Relaxed structures from a DFT study of an S vacancy near the interface of h-BN on monolayer MoS2

They can include metastable forms and reference structures, such as a clean host or a free molecule. Learned potentials proposed many of the starting structures, and made any amorphous part.

A periodic cell (B126Mo26N126S51, charge +1, net moment 1 μB), relaxed in HSE06+D3(BJ):
329
Lattice="11.4384 0 0 0 19.8119 0 0 0 16.3476" pbc="T T T"
S 3.486 3.805 1.532
S 0.354 4.575 1.531
S 5.642 6.047 1.532
S 10.925 7.565 1.527
S 4.748 9.141 1.53
S 1.725 9.89 1.528
S 4.348 0.75 1.562
S 1.262 1.522 1.557
S 9.613 2.274 1.561
S 6.54 3.029 1.567
S 8.725 5.306 1.563
S 2.572 6.837 1.584
S 7.84 8.348 1.552
S 10.064 10.636 1.55
S 6.972 11.411 1.555
S 3.899 12.178 1.563
S 0.829 12.934 1.557
S 9.184 13.697 1.557
S 6.101 14.462 1.56
S 3.024 15.223 1.56
S 11.384 15.985 1.559
S 8.304 16.748 1.561
S 5.225 17.509 1.562
S 2.144 18.274 1.559
S 10.5 19.038 1.56
S 7.423 19.796 1.564
Mo 2.583 0.247 3.091
Mo 10.939 1.01 3.091
Mo 7.86 1.763 3.1
Mo 4.778 2.528 3.1
Mo 1.706 3.325 3.069
Mo 10.054 4.049 3.099
Mo 6.969 4.808 3.101
Mo 3.898 5.565 3.058
Mo 0.804 6.327 3.055
Mo 9.167 7.085 3.09
Mo 6.056 7.841 3.067
Mo 3.014 8.622 3.055
Mo 11.399 9.347 3.062
Mo 8.293 10.129 3.08
Mo 5.214 10.899 3.094
Mo 2.14 11.659 3.095
Mo 10.506 12.418 3.085
Mo 7.421 13.186 3.09
Mo 4.342 13.953 3.095
Mo 1.264 14.712 3.093
Mo 9.624 15.474 3.092
Mo 6.545 16.238 3.094
Mo 3.462 17.002 3.094
Mo 0.384 17.766 3.092
Mo 8.743 18.526 3.095
Mo 5.663 19.289 3.097
S 4.339 0.747 4.629
S 1.266 1.538 4.612
S 9.622 2.271 4.631
S 6.539 3.029 4.634
S 3.446 3.841 4.607
S 0.405 4.591 4.606
S 8.729 5.317 4.629
S 5.605 6.088 4.607
S 10.969 7.584 4.599
S 7.827 8.354 4.607
S 4.738 9.094 4.602
S 1.708 9.839 4.601
S 10.072 10.622 4.603
S 6.983 11.403 4.619
S 3.899 12.175 4.626
S 0.82 12.93 4.623
S 9.187 13.691 4.62
S 6.106 14.459 4.626
S 3.021 15.223 4.628
S 11.382 15.985 4.625
S 8.306 16.745 4.627
S 5.224 17.506 4.628
S 2.141 18.277 4.625
S 10.504 19.039 4.625
S 7.423 19.792 4.631
N 2.329 5.504 7.845
B 2.601 6.92 7.84
N 3.963 7.392 7.842
N 1.511 7.864 7.84
N 6.413 0.317 7.933
B 9.138 1.258 7.907
B 6.686 1.73 7.917
N 10.5 1.73 7.923
N 8.048 2.202 7.887
B 1.784 2.673 7.948
N 5.596 2.674 7.921
N 3.145 3.145 7.935
B 10.772 3.144 7.903
N 0.695 3.617 7.904
B 8.32 3.617 7.877
B 5.869 4.088 7.89
N 9.682 4.089 7.871
B 3.418 4.559 7.885
N 7.231 4.561 7.87
B 0.967 5.032 7.871
N 4.779 5.032 7.872
B 9.954 5.505 7.879
B 7.504 5.977 7.887
N 11.316 5.977 7.864
B 5.053 6.448 7.867
N 8.865 6.449 7.895
N 6.415 6.921 7.888
B 0.149 7.393 7.873
B 9.137 7.864 7.93
B 6.688 8.336 7.929
N 10.499 8.336 7.914
B 4.237 8.808 7.876
B 1.784 9.28 7.867
N 5.598 9.278 7.92
N 3.147 9.751 7.866
B 10.77 9.752 7.934
N 0.694 10.223 7.897
B 5.871 10.694 7.947
B 3.419 11.167 7.889
B 0.966 11.639 7.901
N 4.781 11.636 7.917
N 2.329 12.109 7.878
N 11.315 12.581 7.923
B 5.053 13.052 7.916
B 2.602 13.525 7.883
N 6.414 13.523 7.936
B 0.15 13.996 7.907
N 3.964 13.996 7.887
N 1.512 14.468 7.885
B 9.137 14.467 7.928
B 6.686 14.939 7.917
N 10.499 14.939 7.909
B 4.236 15.412 7.905
N 8.048 15.41 7.909
B 1.785 15.884 7.912
N 5.597 15.883 7.906
N 3.147 16.356 7.92
B 10.772 16.355 7.911
N 0.696 16.827 7.926
B 8.321 16.826 7.901
B 5.869 17.299 7.921
N 9.683 17.298 7.904
N 7.231 17.77 7.904
B 9.956 18.713 7.922
B 7.503 19.185 7.913
N 8.866 19.656 7.907
B 2.601 0.316 8
B 0.151 0.787 7.961
N 3.962 0.788 7.993
N 1.512 1.259 7.987
B 4.235 2.201 7.957
N 8.049 8.807 7.963
B 8.32 10.223 7.985
N 9.682 10.694 7.978
N 7.231 11.165 7.986
B 9.954 12.109 7.961
B 7.504 12.58 7.969
N 8.864 13.052 7.964
B 3.419 17.771 7.961
B 0.969 18.242 7.962
N 4.78 18.242 7.956
N 2.33 18.714 7.99
N 11.318 19.184 7.956
B 5.052 19.657 7.966
B 0.695 3.618 11.25
N 5.87 4.09 11.25
N 3.419 4.562 11.245
B 7.231 4.561 11.25
N 0.967 5.033 11.244
B 4.78 5.033 11.246
B 2.329 5.505 11.243
N 9.955 5.505 11.246
N 7.504 5.977 11.247
B 11.316 5.977 11.244
N 5.052 6.449 11.243
B 8.865 6.448 11.246
N 2.601 6.92 11.24
B 6.414 6.92 11.245
N 0.15 7.392 11.242
B 3.963 7.392 11.242
B 1.512 7.864 11.242
N 9.138 7.863 11.245
N 6.686 8.335 11.246
B 10.499 8.335 11.245
N 4.235 8.807 11.243
B 8.048 8.807 11.247
N 1.784 9.278 11.243
B 5.597 9.279 11.247
B 3.146 9.751 11.246
N 10.772 9.75 11.247
B 0.695 10.222 11.248
N 2.601 0.316 11.26
B 6.414 0.316 11.262
N 0.15 0.788 11.259
B 3.963 0.787 11.259
B 1.512 1.259 11.258
N 9.137 1.26 11.26
N 6.686 1.731 11.259
B 10.499 1.731 11.257
N 4.236 2.203 11.255
B 8.048 2.203 11.257
N 1.784 2.675 11.252
B 5.597 2.674 11.255
B 3.146 3.146 11.251
N 10.772 3.147 11.252
N 8.321 3.618 11.253
B 9.682 4.09 11.251
N 8.321 10.222 11.25
N 5.869 10.694 11.251
B 9.682 10.694 11.251
N 3.418 11.165 11.251
B 7.231 11.166 11.253
N 0.967 11.637 11.252
B 4.78 11.637 11.253
B 2.329 12.109 11.254
N 9.955 12.109 11.255
N 7.503 12.581 11.258
B 11.316 12.581 11.256
N 5.052 13.052 11.258
B 8.865 13.053 11.259
N 2.601 13.524 11.259
B 6.414 13.524 11.26
N 0.15 13.996 11.26
B 3.963 13.996 11.261
B 1.512 14.468 11.261
N 9.138 14.468 11.262
N 6.686 14.939 11.263
B 10.499 14.939 11.263
N 4.235 15.411 11.264
B 8.048 15.411 11.264
N 1.784 15.882 11.264
B 5.597 15.883 11.264
B 3.146 16.354 11.264
N 10.771 16.354 11.265
B 0.695 16.826 11.264
N 8.32 16.826 11.265
N 5.87 17.297 11.265
B 9.682 17.298 11.265
N 3.418 17.769 11.265
B 7.231 17.769 11.265
N 0.967 18.241 11.264
B 4.78 18.241 11.264
B 2.329 18.713 11.263
N 9.954 18.713 11.264
N 7.503 19.184 11.264
B 11.316 19.184 11.263
N 5.053 19.656 11.263
B 8.865 19.656 11.263
B 2.601 0.315 14.523
N 3.962 0.788 14.531
N 1.512 1.258 14.528
N 8.049 8.807 14.532
B 8.32 10.222 14.517
N 9.682 10.694 14.524
N 7.231 11.165 14.524
N 2.329 18.713 14.54
N 6.413 0.316 14.598
B 0.151 0.786 14.56
B 9.138 1.258 14.619
B 6.685 1.73 14.608
N 10.5 1.73 14.597
B 4.234 2.201 14.554
N 8.048 2.202 14.636
B 1.784 2.672 14.55
N 5.596 2.674 14.594
N 3.145 3.145 14.557
B 10.772 3.144 14.603
N 0.695 3.617 14.586
B 8.32 3.617 14.636
B 5.869 4.088 14.613
N 9.682 4.089 14.635
B 3.418 4.559 14.592
N 7.231 4.561 14.637
B 0.967 5.032 14.604
N 4.779 5.032 14.612
N 2.328 5.504 14.614
B 9.954 5.505 14.616
B 7.504 5.977 14.611
N 11.316 5.977 14.615
B 5.053 6.448 14.61
N 8.865 6.449 14.604
B 2.601 6.92 14.621
N 6.415 6.92 14.598
B 0.149 7.392 14.599
N 3.963 7.391 14.62
N 1.511 7.864 14.62
B 9.137 7.864 14.562
B 6.688 8.335 14.56
N 10.499 8.336 14.567
B 4.237 8.807 14.599
B 1.784 9.279 14.608
N 5.598 9.278 14.566
N 3.146 9.75 14.614
B 10.77 9.752 14.554
N 0.694 10.222 14.589
B 5.87 10.694 14.555
B 3.419 11.166 14.612
B 0.966 11.638 14.603
N 4.781 11.636 14.594
N 2.329 12.108 14.632
B 9.954 12.109 14.552
B 7.503 12.58 14.551
N 11.315 12.58 14.593
B 5.053 13.052 14.605
N 8.864 13.051 14.558
B 2.601 13.524 14.638
N 6.414 13.523 14.59
B 0.15 13.995 14.617
N 3.964 13.995 14.639
N 1.512 14.468 14.641
B 9.137 14.466 14.6
B 6.686 14.938 14.614
N 10.499 14.938 14.62
B 4.236 15.411 14.626
N 8.048 15.41 14.622
B 1.785 15.883 14.618
N 5.597 15.883 14.626
N 3.146 16.355 14.611
B 10.772 16.354 14.62
N 0.696 16.826 14.605
B 8.321 16.826 14.632
B 5.869 17.298 14.612
N 9.683 17.297 14.63
B 3.418 17.77 14.571
N 7.231 17.77 14.63
B 0.968 18.241 14.568
N 4.78 18.242 14.577
B 9.956 18.712 14.61
B 7.503 19.185 14.62
N 11.318 19.184 14.573
B 5.052 19.656 14.564
N 8.866 19.656 14.624

A periodic cell (B126Mo26N126S51, charge -2), relaxed in HSE06+D3(BJ):
329
Lattice="11.4384 0 0 0 19.8119 0 0 0 16.3476" pbc="T T T"
S 0.038 3.752 1.488
S 8.419 4.554 1.538
S 5.366 5.319 1.507
S 2.268 6.088 1.461
S 10.612 6.864 1.475
S 7.585 7.624 1.51
S 4.492 8.39 1.505
S 1.441 9.094 1.541
S 9.776 9.898 1.536
S 4.02 0.009 1.583
S 0.943 0.744 1.562
S 9.291 1.502 1.565
S 6.217 2.28 1.575
S 3.152 3.09 1.557
S 6.678 10.662 1.555
S 3.6 11.408 1.571
S 0.533 12.159 1.57
S 8.875 12.939 1.574
S 5.786 13.704 1.58
S 2.712 14.459 1.585
S 11.073 15.217 1.585
S 7.982 15.99 1.587
S 4.9 16.761 1.59
S 1.827 17.512 1.585
S 10.182 18.27 1.582
S 7.096 19.043 1.588
Mo 0.494 5.557 2.918
Mo 3.617 4.973 3.034
Mo 8.888 6.344 3.043
Mo 5.826 7.113 3.034
Mo 2.826 7.756 3.026
Mo 11.086 8.592 3.048
Mo 10.622 0.245 3.101
Mo 7.539 1.015 3.11
Mo 4.456 1.804 3.099
Mo 1.363 2.553 3.064
Mo 9.746 3.295 3.068
Mo 6.661 4.072 3.082
Mo 8.015 9.385 3.067
Mo 4.925 10.131 3.087
Mo 1.854 10.873 3.088
Mo 10.204 11.656 3.092
Mo 7.115 12.426 3.102
Mo 4.033 13.183 3.111
Mo 0.956 13.938 3.112
Mo 9.309 14.712 3.113
Mo 6.222 15.482 3.117
Mo 3.144 16.241 3.118
Mo 0.067 17 3.115
Mo 8.421 17.769 3.117
Mo 5.335 18.544 3.119
Mo 2.26 19.3 3.109
S 4.01 0.027 4.641
S 0.945 0.786 4.62
S 9.313 1.536 4.628
S 6.215 2.307 4.63
S 3.116 3.186 4.571
S 0.104 3.88 4.572
S 8.437 4.585 4.595
S 5.326 5.405 4.614
S 10.714 6.799 4.552
S 7.582 7.606 4.585
S 4.496 8.292 4.615
S 1.455 8.998 4.564
S 9.783 9.857 4.599
S 6.686 10.627 4.618
S 3.598 11.381 4.629
S 0.527 12.132 4.63
S 8.879 12.918 4.633
S 5.79 13.69 4.641
S 2.711 14.45 4.644
S 11.073 15.212 4.644
S 7.986 15.987 4.646
S 4.9 16.759 4.649
S 1.825 17.52 4.645
S 10.187 18.285 4.642
S 7.101 19.052 4.646
B 5.147 0.077 7.921
N 8.96 0.074 7.911
B 2.697 0.549 7.927
N 6.509 0.547 7.919
B 0.246 1.02 7.91
N 4.058 1.02 7.946
N 1.608 1.491 7.94
B 9.233 1.491 7.889
B 6.781 1.964 7.915
N 10.595 1.962 7.901
N 8.143 2.434 7.897
B 1.88 2.907 7.948
B 10.868 3.378 7.898
N 0.791 3.849 7.935
B 8.416 3.851 7.888
B 5.964 4.323 7.941
N 9.778 4.321 7.888
N 7.325 4.793 7.912
B 1.063 5.264 7.909
N 2.424 5.736 7.917
B 10.05 5.736 7.875
B 7.598 6.208 7.886
N 11.412 6.207 7.896
B 5.147 6.679 7.925
N 8.96 6.679 7.867
B 2.696 7.15 7.906
N 6.508 7.151 7.903
B 0.246 7.622 7.878
N 4.057 7.622 7.924
N 1.607 8.094 7.897
B 9.233 8.094 7.861
B 6.781 8.566 7.882
N 10.595 8.567 7.87
B 4.33 9.037 7.89
N 8.143 9.039 7.876
B 1.879 9.508 7.877
N 5.692 9.51 7.894
N 3.241 9.981 7.881
B 10.866 9.982 7.885
N 0.789 10.454 7.888
B 8.416 10.454 7.907
B 5.966 10.925 7.905
N 9.777 10.927 7.923
B 3.513 11.396 7.882
N 7.327 11.398 7.939
B 1.061 11.869 7.907
N 4.876 11.869 7.907
N 2.423 12.341 7.899
B 5.149 13.283 7.933
B 2.696 13.755 7.914
N 4.059 14.227 7.925
N 1.605 14.699 7.944
B 4.331 15.641 7.927
B 1.878 16.113 7.929
N 3.241 16.585 7.914
N 0.788 17.056 7.945
B 5.964 17.528 7.939
B 3.513 18.001 7.908
B 1.062 18.472 7.919
N 4.875 18.472 7.917
N 2.424 18.944 7.912
B 10.049 18.943 7.927
B 7.598 19.415 7.919
N 11.411 19.415 7.918
B 4.33 2.436 7.959
N 5.692 2.907 7.955
N 3.241 3.378 7.98
B 3.514 4.793 7.951
N 4.874 5.265 7.965
B 10.049 12.34 7.965
B 7.599 12.811 7.979
N 11.411 12.813 7.962
N 8.96 13.284 8.014
N 6.51 13.755 7.986
B 0.244 14.227 7.972
B 9.232 14.698 8.021
B 6.782 15.169 7.99
N 10.593 15.17 8.014
N 8.143 15.641 8.025
N 5.693 16.112 7.959
B 10.865 16.585 7.978
B 8.415 17.056 7.985
N 9.776 17.527 7.978
N 7.326 17.999 7.956
N 1.877 2.905 11.243
B 5.69 2.906 11.249
B 3.238 3.377 11.241
N 10.864 3.377 11.242
B 0.787 3.849 11.237
N 8.413 3.849 11.243
N 5.962 4.321 11.24
B 9.775 4.321 11.238
N 3.511 4.792 11.232
B 7.324 4.792 11.239
N 1.059 5.264 11.227
B 4.872 5.264 11.234
B 2.421 5.736 11.229
N 10.047 5.736 11.231
N 7.596 6.208 11.235
B 11.409 6.207 11.228
N 5.145 6.679 11.232
B 8.958 6.679 11.233
N 2.694 7.151 11.226
B 6.506 7.151 11.234
N 0.243 7.623 11.228
B 4.055 7.622 11.231
B 1.604 8.094 11.23
N 9.23 8.094 11.234
N 6.779 8.566 11.238
B 10.592 8.566 11.234
N 4.328 9.038 11.237
B 8.141 9.037 11.24
N 1.877 9.51 11.237
B 5.69 9.509 11.242
B 3.239 9.981 11.242
N 10.864 9.981 11.242
B 0.788 10.452 11.245
N 8.413 10.453 11.247
B 9.775 10.924 11.25
N 5.145 0.075 11.269
B 8.958 0.076 11.268
N 2.694 0.547 11.264
B 6.507 0.547 11.266
N 0.243 1.019 11.26
B 4.056 1.019 11.261
B 1.604 1.491 11.255
N 9.23 1.49 11.259
N 6.779 1.962 11.257
B 10.592 1.963 11.253
N 4.328 2.433 11.25
B 8.141 2.434 11.253
N 5.962 10.925 11.251
N 3.511 11.396 11.253
B 7.324 11.396 11.254
N 1.06 11.868 11.255
B 4.872 11.868 11.257
B 2.422 12.339 11.259
N 10.047 12.34 11.26
N 7.596 12.811 11.264
B 11.409 12.811 11.262
N 5.145 13.283 11.267
B 8.958 13.283 11.266
N 2.694 13.755 11.268
B 6.507 13.755 11.269
N 0.243 14.227 11.271
B 4.056 14.226 11.271
B 1.605 14.698 11.272
N 9.23 14.698 11.273
N 6.779 15.17 11.275
B 10.592 15.17 11.274
N 4.328 15.642 11.277
B 8.141 15.642 11.276
N 1.877 16.114 11.277
B 5.69 16.114 11.277
B 3.239 16.585 11.277
N 10.864 16.585 11.277
B 0.788 17.057 11.276
N 8.413 17.057 11.278
N 5.962 17.529 11.278
B 9.775 17.529 11.276
N 3.511 18 11.276
B 7.324 18.001 11.276
N 1.06 18.472 11.274
B 4.873 18.473 11.275
B 2.422 18.944 11.272
N 10.047 18.944 11.273
N 7.596 19.416 11.272
B 11.409 19.416 11.269
B 1.875 2.907 14.533
N 3.236 3.377 14.493
N 0.785 3.849 14.519
B 5.957 4.322 14.543
B 3.507 4.793 14.482
B 1.058 5.264 14.509
N 4.868 5.264 14.492
N 2.418 5.735 14.466
N 11.406 6.206 14.539
B 5.14 6.678 14.531
B 2.69 7.149 14.52
N 4.051 7.621 14.53
N 1.601 8.093 14.549
N 8.954 13.284 14.522
B 9.226 14.698 14.532
N 10.587 15.17 14.544
N 8.137 15.641 14.538
B 5.141 0.077 14.629
N 8.954 0.075 14.631
B 2.691 0.549 14.61
N 6.503 0.548 14.627
B 0.24 1.02 14.613
N 4.052 1.02 14.592
N 1.602 1.491 14.577
B 9.227 1.492 14.634
B 6.774 1.965 14.611
N 10.589 1.962 14.608
B 4.324 2.436 14.551
N 8.137 2.435 14.618
N 5.686 2.907 14.556
B 10.863 3.378 14.582
B 8.41 3.851 14.602
N 9.772 4.321 14.585
N 7.319 4.793 14.568
B 10.045 5.736 14.579
B 7.592 6.208 14.58
N 8.954 6.679 14.589
N 6.502 7.151 14.564
B 0.24 7.621 14.565
B 9.227 8.094 14.599
B 6.775 8.565 14.592
N 10.589 8.566 14.587
B 4.324 9.035 14.587
N 8.138 9.038 14.596
B 1.873 9.507 14.598
N 5.686 9.509 14.593
N 3.235 9.98 14.606
B 10.861 9.98 14.592
N 0.784 10.453 14.598
B 8.41 10.453 14.583
B 5.96 10.923 14.601
N 9.772 10.926 14.569
B 3.508 11.395 14.628
N 7.321 11.397 14.57
B 1.055 11.867 14.605
N 4.87 11.868 14.613
N 2.418 12.34 14.624
B 10.044 12.34 14.553
B 7.593 12.811 14.552
N 11.405 12.812 14.565
B 5.143 13.282 14.607
B 2.69 13.754 14.629
N 6.504 13.754 14.561
B 0.238 14.226 14.576
N 4.053 14.226 14.626
N 1.6 14.698 14.61
B 6.776 15.169 14.569
B 4.325 15.641 14.634
B 1.872 16.113 14.632
N 5.687 16.112 14.606
B 10.859 16.585 14.583
N 0.782 17.056 14.617
B 8.409 17.056 14.577
B 5.959 17.528 14.625
N 9.77 17.527 14.582
N 7.32 17.999 14.606
B 1.056 18.473 14.635
N 4.869 18.472 14.644
N 2.418 18.945 14.643
B 10.043 18.943 14.621
B 7.592 19.416 14.631
N 11.405 19.415 14.625
N 3.235 16.585 14.65
B 3.507 18.001 14.653

A periodic cell (B126Mo26N126S51, charge -1, net moment 1 μB), relaxed in HSE06+D3(BJ):
329
Lattice="11.4384 0 0 0 19.8119 0 0 0 16.3476" pbc="T T T"
S 1.082 0.704 1.548
S 9.447 1.463 1.543
S 6.787 10.556 1.547
S 3.71 11.32 1.539
S 0.637 12.076 1.539
S 8.992 12.851 1.537
S 5.909 13.62 1.531
S 2.831 14.383 1.528
S 11.195 15.146 1.53
S 8.113 15.916 1.528
S 5.03 16.684 1.527
S 1.955 17.447 1.529
S 10.319 18.212 1.531
S 7.237 18.979 1.532
S 4.153 19.75 1.537
S 6.356 2.222 1.552
S 3.275 3.052 1.589
S 0.242 3.804 1.592
S 8.561 4.505 1.563
S 5.435 5.279 1.578
S 10.809 6.774 1.582
S 7.672 7.528 1.573
S 4.554 8.226 1.575
S 1.528 8.97 1.575
S 9.885 9.797 1.566
Mo 10.758 0.175 3.069
Mo 7.681 0.94 3.07
Mo 4.597 1.705 3.085
Mo 1.524 2.475 3.095
Mo 9.885 3.231 3.092
Mo 6.8 3.992 3.095
Mo 9.004 6.274 3.104
Mo 5.908 7.024 3.116
Mo 2.826 7.731 3.139
Mo 11.206 8.539 3.116
Mo 8.114 9.309 3.091
Mo 5.024 10.057 3.08
Mo 1.959 10.813 3.078
Mo 10.314 11.59 3.077
Mo 7.227 12.35 3.068
Mo 4.149 13.114 3.062
Mo 1.075 13.872 3.061
Mo 9.431 14.641 3.061
Mo 6.349 15.407 3.058
Mo 3.271 16.169 3.058
Mo 0.196 16.93 3.059
Mo 8.555 17.697 3.06
Mo 5.473 18.463 3.061
Mo 2.397 19.223 3.066
Mo 3.751 4.773 3.18
Mo 0.63 5.546 3.182
S 1.078 0.675 4.604
S 9.439 1.44 4.606
S 6.363 2.199 4.609
S 3.28 2.949 4.649
S 8.564 4.487 4.623
S 7.679 7.543 4.634
S 4.579 8.3 4.644
S 1.539 9.051 4.643
S 9.873 9.828 4.625
S 6.782 10.581 4.611
S 3.712 11.34 4.6
S 0.642 12.097 4.602
S 8.988 12.866 4.599
S 5.906 13.629 4.593
S 2.832 14.388 4.591
S 11.195 15.148 4.59
S 8.111 15.917 4.59
S 5.03 16.681 4.589
S 1.955 17.438 4.592
S 10.316 18.202 4.593
S 7.236 18.968 4.593
S 4.157 19.725 4.601
S 0.195 3.715 4.652
S 5.51 5.245 4.673
S 2.399 6 4.678
S 10.736 6.784 4.678
B 5.11 0.106 7.894
N 8.923 0.104 7.892
B 2.66 0.578 7.908
N 6.472 0.577 7.892
B 0.209 1.049 7.912
N 4.021 1.05 7.92
N 1.571 1.521 7.941
B 9.196 1.52 7.891
B 6.744 1.993 7.901
N 10.559 1.992 7.918
N 8.106 2.464 7.895
N 5.654 2.936 7.944
B 10.832 3.407 7.949
B 8.379 3.879 7.913
N 9.742 4.35 7.938
N 7.289 4.822 7.93
B 10.014 5.765 7.944
B 7.561 6.237 7.922
N 8.924 6.708 7.918
N 6.471 7.18 7.931
B 9.196 8.123 7.909
B 6.744 8.595 7.91
N 10.558 8.595 7.921
B 4.293 9.065 7.926
N 8.107 9.068 7.901
B 1.842 9.537 7.92
N 5.655 9.539 7.912
N 3.204 10.009 7.909
B 10.83 10.01 7.913
N 0.753 10.482 7.906
B 8.379 10.483 7.919
B 5.928 10.954 7.914
N 9.741 10.955 7.927
B 3.477 11.425 7.89
N 7.29 11.427 7.937
B 1.025 11.897 7.897
N 4.839 11.897 7.907
N 2.387 12.369 7.884
B 10.012 12.37 7.945
N 11.374 12.842 7.927
B 5.112 13.312 7.922
B 2.659 13.784 7.886
B 0.207 14.257 7.923
N 4.022 14.256 7.902
N 1.569 14.728 7.893
B 4.294 15.671 7.901
B 1.842 16.143 7.881
N 5.656 16.142 7.935
N 3.204 16.614 7.874
B 10.829 16.614 7.927
N 0.752 17.086 7.89
B 5.928 17.557 7.914
N 9.739 17.557 7.934
B 3.477 18.03 7.873
N 7.289 18.029 7.928
B 1.025 18.502 7.88
N 4.839 18.501 7.887
N 2.387 18.974 7.874
B 10.012 18.973 7.901
B 7.561 19.445 7.897
N 11.374 19.445 7.891
B 4.293 2.465 7.957
B 1.843 2.936 7.988
N 3.204 3.407 8.014
N 0.754 3.878 8.007
B 5.926 4.351 7.956
B 3.476 4.822 8.025
B 1.026 5.293 8.016
N 4.837 5.294 8.003
N 2.387 5.765 8.045
N 11.375 6.236 7.986
B 5.109 6.708 7.97
B 2.659 7.178 7.997
B 0.209 7.65 7.957
N 4.02 7.651 7.976
N 1.57 8.122 7.968
B 7.562 12.841 7.964
N 8.923 13.313 7.982
N 6.473 13.784 7.966
B 9.195 14.728 7.98
B 6.745 15.199 7.966
N 10.556 15.2 7.957
N 8.106 15.671 7.987
B 8.378 17.085 7.951
N 7.559 12.833 11.25
N 5.108 13.305 11.248
B 8.921 13.305 11.249
N 2.657 13.777 11.247
B 6.47 13.777 11.246
N 0.206 14.248 11.246
B 4.019 14.248 11.245
B 1.568 14.72 11.245
N 9.194 14.72 11.244
N 6.742 15.192 11.243
B 10.555 15.192 11.244
N 4.291 15.664 11.242
B 8.104 15.664 11.243
N 1.84 16.136 11.243
B 5.653 16.136 11.243
B 3.202 16.607 11.243
N 10.828 16.607 11.243
B 0.751 17.079 11.244
N 8.377 17.079 11.243
N 5.925 17.551 11.244
B 9.738 17.551 11.245
N 3.474 18.022 11.245
B 7.287 18.023 11.245
N 1.023 18.494 11.247
B 4.836 18.494 11.247
B 2.385 18.966 11.25
N 10.011 18.966 11.249
N 7.56 19.438 11.25
N 5.109 0.097 11.253
B 8.921 0.098 11.253
N 2.657 0.569 11.257
B 6.47 0.569 11.255
N 0.206 1.041 11.259
B 4.019 1.041 11.26
B 1.568 1.513 11.264
N 9.194 1.512 11.26
N 6.743 1.984 11.263
B 10.555 1.984 11.265
N 4.292 2.455 11.269
B 8.104 2.456 11.266
N 1.84 2.927 11.274
B 5.653 2.928 11.27
B 3.202 3.399 11.276
N 10.827 3.399 11.274
B 0.751 3.871 11.278
N 8.376 3.871 11.273
N 5.926 4.343 11.277
B 9.738 4.343 11.276
N 3.474 4.814 11.284
B 7.287 4.814 11.276
N 1.023 5.286 11.285
B 4.836 5.286 11.281
B 2.385 5.758 11.284
N 10.01 5.758 11.28
N 7.559 6.229 11.278
B 11.372 6.229 11.283
N 5.109 6.701 11.281
B 8.921 6.701 11.278
N 2.657 7.173 11.285
B 6.47 7.173 11.277
N 0.206 7.645 11.281
B 4.019 7.644 11.281
B 1.568 8.116 11.28
N 9.194 8.116 11.275
N 6.743 8.588 11.273
B 10.555 8.588 11.274
N 4.291 9.06 11.274
B 8.104 9.06 11.27
N 1.84 9.532 11.272
B 5.653 9.531 11.269
B 3.202 10.003 11.269
N 10.828 10.003 11.267
B 0.751 10.475 11.265
N 8.377 10.475 11.262
N 5.925 10.947 11.26
B 9.738 10.946 11.261
N 3.474 11.418 11.259
B 7.287 11.418 11.257
N 1.023 11.89 11.256
B 4.836 11.89 11.256
B 2.385 12.361 11.254
N 10.011 12.361 11.253
B 11.373 12.833 11.251
B 11.372 19.438 11.251
N 3.2 3.393 14.549
B 7.558 12.827 14.533
N 8.919 13.3 14.512
N 6.469 13.77 14.52
B 9.191 14.714 14.504
B 6.741 15.185 14.514
N 10.552 15.186 14.524
N 8.102 15.657 14.492
N 5.652 16.128 14.544
B 8.374 17.071 14.532
N 9.735 17.543 14.55
B 5.106 0.091 14.606
N 8.919 0.09 14.608
B 2.656 0.564 14.598
N 6.468 0.562 14.611
B 0.205 1.035 14.601
N 4.017 1.035 14.59
N 1.567 1.507 14.579
B 9.192 1.506 14.624
B 6.74 1.979 14.618
N 10.554 1.978 14.605
N 8.102 2.449 14.628
B 4.289 2.451 14.576
B 1.839 2.922 14.563
N 5.65 2.922 14.589
B 10.827 3.393 14.597
N 0.75 3.864 14.563
B 8.375 3.865 14.628
B 5.923 4.337 14.596
N 9.737 4.336 14.613
B 3.472 4.808 14.571
N 7.285 4.808 14.62
B 1.021 5.279 14.585
N 4.833 5.28 14.572
N 2.383 5.751 14.594
B 10.009 5.751 14.619
B 7.557 6.223 14.634
N 11.371 6.222 14.595
B 5.105 6.694 14.6
N 8.919 6.694 14.64
B 2.655 7.166 14.599
N 6.467 7.167 14.626
B 0.204 7.637 14.613
N 4.016 7.638 14.595
N 1.565 8.109 14.602
B 9.192 8.11 14.643
B 6.74 8.582 14.636
N 10.553 8.582 14.63
B 4.289 9.052 14.62
N 8.102 9.055 14.64
B 1.837 9.524 14.624
N 5.651 9.526 14.624
N 3.199 9.996 14.626
B 10.825 9.997 14.623
N 0.748 10.469 14.623
B 8.375 10.469 14.608
B 5.924 10.941 14.604
N 9.736 10.942 14.597
B 3.473 11.412 14.624
N 7.286 11.413 14.576
B 1.02 11.884 14.613
N 4.835 11.884 14.598
N 2.383 12.356 14.619
B 10.008 12.356 14.561
N 11.369 12.828 14.572
B 5.108 13.299 14.569
B 2.655 13.771 14.604
B 0.203 14.243 14.564
N 4.018 14.242 14.582
N 1.565 14.714 14.59
B 4.29 15.657 14.579
B 1.837 16.129 14.6
N 3.2 16.6 14.606
B 10.824 16.6 14.555
N 0.747 17.072 14.592
B 5.923 17.543 14.569
B 3.472 18.016 14.612
N 7.285 18.014 14.558
B 1.021 18.488 14.609
N 4.834 18.487 14.601
N 2.383 18.959 14.617
B 10.008 18.958 14.593
B 7.557 19.43 14.6
N 11.37 19.431 14.605
